Relaxed point defects in ZnO (P63mc)

Each is one defect in a periodic cell, named by the atoms that it adds and removes. Nearby atoms may have rearranged, and its site needn't be the most stable one. Unless it was free, the lattice is the bulk crystal's, which may come from another functional.

One interstitial O atom (O37Zn36), loosely relaxed in r2SCAN:
73
Lattice="9.706 0 0 4.853 8.4057 0 0 0 10.4218" pbc="T T T"
Zn 6.531 1.848 0.012
Zn 4.866 4.637 0.037
Zn 9.718 7.463 0.018
O 9.545 2.432 1.538
O 6.475 1.849 1.992
O 3.235 1.861 1.974
O 4.859 4.637 2.007
O 11.367 4.712 1.964
O 8.03 4.756 1.966
O 6.475 7.438 1.957
O 12.935 7.411 1.962
O 9.712 7.485 1.997
Zn 4.852 0.947 2.619
O 9.701 1.45 2.639
Zn 3.225 3.727 2.611
Zn 6.498 3.72 2.607
Zn 4.861 6.517 2.601
Zn 11.319 6.544 2.622
Zn 8.089 6.576 2.624
Zn 1.811 0.804 2.731
Zn 9.693 4.002 2.659
Zn 7.887 0.766 2.758
O 4.852 0.93 4.589
O 3.24 3.721 4.584
O 6.475 3.72 4.583
O 9.707 3.75 4.589
O 4.861 6.519 4.582
O 8.102 6.535 4.593
O 11.316 6.525 4.59
O 1.691 0.882 4.701
O 8.01 0.866 4.725
Zn 9.702 1.831 5.092
Zn 4.86 4.653 5.21
Zn 8.077 4.669 5.208
Zn 11.341 4.661 5.211
Zn 9.714 7.476 5.234
Zn 3.271 1.881 5.269
Zn 6.435 1.882 5.268
Zn 6.474 7.418 5.262
Zn 12.949 7.397 5.268
O 9.708 1.849 7.128
O 3.26 1.86 7.232
O 6.455 1.863 7.23
O 4.858 4.64 7.184
O 8.066 4.668 7.17
O 11.347 4.662 7.173
O 6.466 7.424 7.223
O 12.948 7.414 7.227
O 9.71 7.466 7.205
Zn 1.62 0.909 7.746
Zn 8.088 0.902 7.745
Zn 9.702 3.731 7.706
Zn 3.239 3.728 7.838
Zn 6.473 3.727 7.843
Zn 4.856 6.489 7.849
Zn 8.102 6.52 7.831
Zn 11.31 6.513 7.837
Zn 4.859 0.914 7.873
O 1.654 0.9 9.737
O 8.096 0.891 9.73
O 9.714 3.797 9.67
O 4.88 0.931 9.841
O 3.243 3.722 9.809
O 6.489 3.719 9.815
O 4.864 6.499 9.818
O 8.106 6.538 9.795
O 11.325 6.528 9.802
Zn 9.736 1.875 10.126
Zn 3.238 1.851 10.415
Zn 8.115 4.662 10.419
Zn 11.321 4.651 10.411
Zn 6.48 7.456 10.411
Zn 12.953 7.454 10.412

One interstitial O atom (O37Zn36, charge +2), relaxed in r2SCAN:
73
Lattice="9.706 0 0 4.853 8.4057 0 0 0 10.4218" pbc="T T T"
Zn 6.406 1.909 0.05
Zn 8.092 4.661 0.008
Zn 11.328 4.667 0.027
Zn 6.502 7.481 0.004
Zn 9.717 7.481 0.026
Zn 3.302 1.913 0.054
Zn 4.852 4.6 0.052
O 4.863 8.371 0.363
O 3.242 1.883 2.005
O 6.462 1.883 2
O 9.707 1.93 2.012
O 4.853 4.686 1.998
O 8.1 4.665 1.976
O 11.321 4.674 1.994
O 6.577 7.439 2.032
O 12.861 7.432 2.006
O 9.714 7.474 1.995
Zn 1.608 0.925 2.595
Zn 4.852 0.93 2.631
Zn 8.095 0.922 2.582
Zn 3.234 3.753 2.633
Zn 6.479 3.76 2.622
Zn 9.71 3.766 2.642
Zn 4.867 6.595 2.566
Zn 8.146 6.501 2.664
Zn 11.287 6.514 2.666
O 1.63 0.937 4.577
O 4.861 0.926 4.599
O 8.09 0.935 4.566
O 3.238 3.749 4.602
O 6.487 3.748 4.589
O 9.714 3.74 4.61
O 8.12 6.526 4.629
O 11.317 6.528 4.63
O 4.864 6.555 4.558
Zn 3.245 1.875 5.196
Zn 6.478 1.878 5.191
Zn 9.71 1.857 5.194
Zn 4.867 4.689 5.186
Zn 6.488 7.473 5.193
Zn 12.951 7.474 5.192
Zn 8.097 4.66 5.26
Zn 11.33 4.661 5.26
Zn 9.718 7.484 5.264
O 3.251 1.877 7.17
O 6.448 1.875 7.164
O 9.707 1.85 7.18
O 4.852 4.658 7.166
O 8.094 4.657 7.235
O 11.32 4.663 7.237
O 6.477 7.466 7.182
O 9.71 7.468 7.24
O 12.94 7.467 7.178
Zn 1.639 0.934 7.763
Zn 4.851 0.942 7.826
Zn 8.065 0.937 7.752
Zn 3.249 3.73 7.821
Zn 6.453 3.725 7.812
Zn 9.708 3.704 7.829
Zn 4.854 6.525 7.756
Zn 8.081 6.529 7.823
Zn 11.337 6.534 7.825
O 1.781 1.03 9.713
O 7.913 1.013 9.699
O 4.83 6.359 9.709
O 4.851 0.935 9.8
O 3.234 3.741 9.797
O 6.467 3.746 9.794
O 9.712 3.677 9.824
O 8.075 6.551 9.815
O 11.366 6.559 9.821
Zn 9.697 1.833 10.41
Zn 12.953 7.49 10.402

One interstitial O atom (O37Zn36, charge +1, atomic moments summing to 0.9 μB), loosely relaxed in r2SCAN:
73
Lattice="9.706 0 0 4.853 8.4057 0 0 0 10.4218" pbc="T T T"
Zn 4.865 4.648 0.028
Zn 9.713 7.468 0.013
O 9.644 2.401 1.572
O 3.23 1.857 1.977
O 6.475 1.854 1.979
O 4.87 4.64 1.998
O 8.057 4.721 1.966
O 11.373 4.703 1.965
O 6.481 7.433 1.97
O 12.927 7.402 1.962
O 9.705 7.477 1.995
Zn 4.851 0.942 2.61
O 9.693 1.365 2.554
Zn 3.242 3.729 2.612
Zn 6.492 3.721 2.611
Zn 4.851 6.512 2.602
Zn 11.312 6.533 2.621
Zn 8.094 6.552 2.624
Zn 7.839 0.742 2.747
Zn 9.717 4.017 2.684
Zn 1.848 0.779 2.758
O 4.859 0.928 4.581
O 3.246 3.721 4.584
O 6.481 3.723 4.584
O 9.713 3.731 4.595
O 4.862 6.53 4.581
O 8.102 6.527 4.588
O 11.32 6.527 4.589
O 1.685 0.887 4.695
O 8.026 0.883 4.69
Zn 9.706 1.826 5.137
Zn 4.862 4.661 5.21
Zn 8.082 4.663 5.223
Zn 11.35 4.661 5.22
Zn 9.712 7.473 5.228
Zn 3.278 1.882 5.266
Zn 6.436 1.885 5.264
Zn 6.478 7.413 5.268
Zn 12.949 7.404 5.266
O 3.256 1.866 7.226
O 6.452 1.867 7.221
O 9.704 1.85 7.152
O 4.859 4.649 7.184
O 8.074 4.669 7.184
O 11.346 4.663 7.181
O 6.469 7.434 7.225
O 12.944 7.426 7.222
O 9.706 7.469 7.197
Zn 9.709 3.737 7.728
Zn 1.629 0.913 7.756
Zn 8.073 0.905 7.754
Zn 3.245 3.734 7.838
Zn 6.471 3.733 7.84
Zn 4.855 6.5 7.846
Zn 8.103 6.526 7.836
Zn 11.306 6.519 7.833
Zn 4.855 0.916 7.859
O 8.075 0.896 9.743
O 9.715 3.794 9.699
O 1.63 0.919 9.752
O 4.859 0.932 9.827
O 3.243 3.729 9.808
O 6.487 3.726 9.811
O 4.862 6.513 9.816
O 8.097 6.546 9.802
O 11.317 6.536 9.798
Zn 9.697 1.883 10.097
Zn 3.23 1.863 10.414
Zn 6.497 1.857 10.416
Zn 8.104 4.675 10.407
Zn 11.331 4.668 10.412
Zn 12.946 7.45 10.41
Zn 6.473 7.469 10.411
